Relaxed surfaces of RhBi3Mg4Na4 (C2/m)

Miller indices refer to the conventional cell with roughly a = 13.1 Å, b = 13.1 Å, c = 7.5 Å, beta = 90.0°. A slab's termination, or an adsorbate's site, needn't be the most stable one. Unless it was free, the lattice is the bulk crystal's, which may come from another functional.

A (001) slab with C added as an adsorbate (6 Bi, 1 C, 8 Mg, 8 Na and 2 Rh atoms), relaxed in RPBE with the first 16 atoms held:
25
Lattice="9.3448 0 0 -0.0294 9.3448 0 0 0 20.4344" pbc="T T F"
Na 1.139 1.142 6.37
Na 5.856 1.144 6.398
Na 1.125 5.86 6.398
Na 5.869 5.887 6.365
Bi 3.497 3.508 7.04
Bi 8.154 3.512 6.992
Bi 3.487 8.165 6.992
Rh 8.157 8.183 7.48
Mg 8.281 1.061 8.967
Mg 3.362 1.155 8.976
Mg 1.145 3.366 8.976
Mg 5.833 3.501 8.967
Mg 3.482 5.844 8.967
Mg 8.171 5.979 8.958
Mg 5.953 8.19 8.958
Mg 1.035 8.284 8.967
C 1.184 1.179 9.069
Rh 1.102 1.148 10.859
Bi 5.782 1.181 10.9
Bi 1.164 5.799 10.899
Bi 5.814 5.833 10.89
Na 3.434 3.45 11.617
Na 8.192 3.44 11.564
Na 3.411 8.21 11.578
Na 8.19 8.22 11.569

A (001) slab with C added as an adsorbate (6 Bi, 1 C, 8 Mg, 8 Na and 2 Rh atoms, net moment 1.3 μB), relaxed in RPBE with the first 16 atoms held:
25
Lattice="9.3448 0 0 -0.0294 9.3448 0 0 0 20.4344" pbc="T T F"
Na 1.139 1.142 6.37
Na 5.856 1.144 6.398
Na 1.125 5.86 6.398
Na 5.869 5.887 6.365
Bi 3.497 3.508 7.04
Bi 8.154 3.512 6.992
Bi 3.487 8.165 6.992
Rh 8.157 8.183 7.48
Mg 8.281 1.061 8.967
Mg 3.362 1.155 8.976
Mg 1.145 3.366 8.976
Mg 5.833 3.501 8.967
Mg 3.482 5.844 8.967
Mg 8.171 5.979 8.958
Mg 5.953 8.19 8.958
Mg 1.035 8.284 8.967
C 2.115 0.162 10.581
Rh 0.909 1.424 10.769
Bi 5.915 1.21 10.922
Bi 1.143 5.718 10.92
Bi 5.812 5.854 10.859
Na 3.365 3.308 11.645
Na 8.29 8.272 11.593
Na 8.024 3.651 11.742
Na 3.666 8.055 11.768

A (001) slab with C added as an adsorbate (6 Bi, 1 C, 8 Mg, 8 Na and 2 Rh atoms), relaxed in RPBE with the first 16 atoms held:
25
Lattice="9.3448 0 0 -0.0294 9.3448 0 0 0 20.4344" pbc="T T F"
Na 1.139 1.142 6.37
Na 5.856 1.144 6.398
Na 1.125 5.86 6.398
Na 5.869 5.887 6.365
Bi 3.497 3.508 7.04
Bi 8.154 3.512 6.992
Bi 3.487 8.165 6.992
Rh 8.157 8.183 7.48
Mg 8.281 1.061 8.967
Mg 3.362 1.155 8.976
Mg 1.145 3.366 8.976
Mg 5.833 3.501 8.967
Mg 3.482 5.844 8.967
Mg 8.171 5.979 8.958
Mg 5.953 8.19 8.958
Mg 1.035 8.284 8.967
Rh 1.195 1.154 10.598
Bi 5.849 1.185 10.915
Bi 1.156 5.828 10.89
Bi 5.854 5.842 10.879
C 2.758 1.175 11.37
Na 8.314 3.396 11.63
Na 3.47 3.598 11.742
Na 3.462 8.09 11.704
Na 8.28 8.268 11.656

A (001) slab (6 Bi, 8 Mg, 8 Na and 2 Rh atoms), relaxed in RPBE with the first 16 atoms held:
24
Lattice="9.3448 0 0 -0.0294 9.3448 0 0 0 20.4344" pbc="T T F"
Na 1.139 1.142 6.37
Na 5.856 1.144 6.398
Na 1.125 5.86 6.398
Na 5.869 5.887 6.365
Bi 3.497 3.508 7.04
Bi 8.154 3.512 6.992
Bi 3.487 8.165 6.992
Rh 8.157 8.183 7.48
Mg 8.281 1.061 8.967
Mg 3.362 1.155 8.976
Mg 1.145 3.366 8.976
Mg 5.833 3.501 8.967
Mg 3.482 5.844 8.967
Mg 8.171 5.979 8.958
Mg 5.953 8.19 8.958
Mg 1.035 8.284 8.967
Rh 1.15 1.154 10.423
Bi 5.816 1.181 10.918
Bi 1.163 5.819 10.918
Bi 5.823 5.841 10.874
Na 8.185 3.483 11.518
Na 3.459 8.195 11.517
Na 8.173 8.199 11.543
Na 3.446 3.457 11.559
